Relaxed structures from a DFT study of the aqueous cleavage of the Si-Ge bond of Si(GeH3)F2-GeH3 (a cluster model of SiGe) by OH⁻; 3 further explicit waters

They can include metastable forms and fragments. Learned potentials proposed many of the starting structures.

The reactants' complex (2 F, 2 Ge, 13 H, 4 O and 1 Si atoms, charge -1, singlet), relaxed in B3LYP-D4 in a continuum of water:
22
pbc="F F F"
F -0.122 -1.649 -0.565
Si 0.523 -0.636 -1.67
F 0.675 -1.689 -2.932
Ge -1.096 0.955 -2.426
Ge 2.775 -0.045 -1.123
O 0.995 -0.782 2.705
O -1.571 -1.227 3.14
O -2.155 0.575 1.472
O 0.275 0.898 0.457
H -1.461 0.695 -3.904
H -0.527 2.38 -2.305
H -2.377 0.852 -1.577
H 2.911 1.488 -1.071
H 3.162 -0.629 0.248
H 3.75 -0.589 -2.188
H 0.95 -0.176 1.941
H 0.022 -0.995 2.889
H -1.839 -2.1 2.82
H -2.726 0.206 0.782
H -1.961 -0.213 2.146
H -0.663 0.84 0.81
H 0.461 1.842 0.35

The products' complex (2 F, 2 Ge, 13 H, 4 O and 1 Si atoms, charge -1, singlet), relaxed in B3LYP-D4 in a continuum of water:
22
pbc="F F F"
F -0.882 0.497 -2.156
Si -0.892 -0.654 -0.886
F -0.895 -1.823 0.423
Ge -2.754 -1.832 -1.832
Ge 1.594 0.252 2.795
O 0.589 2.752 0.013
O 0.698 -1.073 -1.28
O 2.414 1.148 -1.442
O -1.123 0.606 0.218
H -3.283 -1.277 -3.179
H -2.424 -3.326 -2.087
H -3.973 -1.847 -0.872
H 2.354 -0.333 3.999
H 1.949 -0.538 1.526
H 0.081 0.159 3.057
H 1.99 1.728 2.616
H 1.069 -1.742 -0.685
H 1.857 1.788 -0.947
H -0.055 2.009 0.116
H -1.15 0.305 1.139
H 1.868 0.332 -1.436
H 0.969 2.867 0.898

An intermediate (2 F, 2 Ge, 13 H, 4 O and 1 Si atoms, charge -1, singlet), relaxed in B3LYP-D4 in a continuum of water:
22
pbc="F F F"
F 0.021 0.708 -1.717
Si 0.542 -0.732 -0.771
F 1.07 -2.096 0.167
Ge 1.236 -1.723 -2.846
Ge -1.687 -1.016 0.084
O -1.117 1.95 2.335
O 1.642 0.243 0.085
O 1.135 0.428 2.77
O -0.71 2.961 -0.251
H 1.933 -3.101 -2.714
H 0.034 -1.939 -3.801
H 2.22 -0.808 -3.62
H -2.351 -2.285 -0.515
H -1.706 -1.233 1.619
H -2.664 0.151 -0.208
H -1.867 1.338 2.286
H 1.382 0.299 1.822
H 1.646 1.166 -0.21
H 0.919 -0.46 3.094
H -0.338 1.374 2.539
H -0.486 2.185 -0.801
H -0.853 2.59 0.65

An intermediate (2 F, 2 Ge, 13 H, 4 O and 1 Si atoms, charge -1, singlet), relaxed in B3LYP-D4 in a continuum of water:
22
pbc="F F F"
F -2.964 1.27 0.676
Si -2.03 0.475 1.735
F -3.022 0.289 3
Ge -1.417 -1.64 0.841
Ge -0.03 1.172 -2.508
O -0.85 1.437 2.257
O 2.101 -1.398 -1.885
O 1.366 1.598 0.933
O 2.374 -0.932 0.8
H -0.402 -2.302 1.789
H -0.785 -1.449 -0.544
H -2.672 -2.523 0.73
H -0.18 2.23 -3.701
H -1.604 1.035 -2.257
H 0.15 2.319 -1.39
H 1.758 -1.515 1.269
H 1.621 -2.217 -2.082
H 0.03 1.504 1.75
H 1.068 1.805 0.025
H 1.747 0.682 0.877
H 2.268 -1.169 -0.157
H 1.473 -0.672 -2.156

An intermediate (2 F, 2 Ge, 13 H, 4 O and 1 Si atoms, charge -1, singlet), relaxed in B3LYP-D4 in a continuum of water:
22
pbc="F F F"
F -2.189 0.726 1.599
Si -1.472 1.129 0.166
F -2.214 2.671 0.186
Ge -2.525 0.449 -1.876
Ge 0.771 1.966 0.316
O 1.142 -1.496 -1.344
O -0.774 -0.734 0.255
O 0.632 -1.529 2.3
O 2.528 -2.066 0.706
H -3.672 -0.549 -1.588
H -1.527 -0.273 -2.808
H -3.129 1.633 -2.663
H 0.831 3.507 0.42
H 1.582 1.557 -0.935
H 1.516 1.383 1.538
H 1.52 -0.71 -1.765
H -0.099 -0.998 -0.456
H -0.315 -1 1.122
H 0.893 -0.78 2.855
H 1.464 -1.733 1.692
H 1.775 -1.713 -0.538
H 3.26 -1.442 0.817
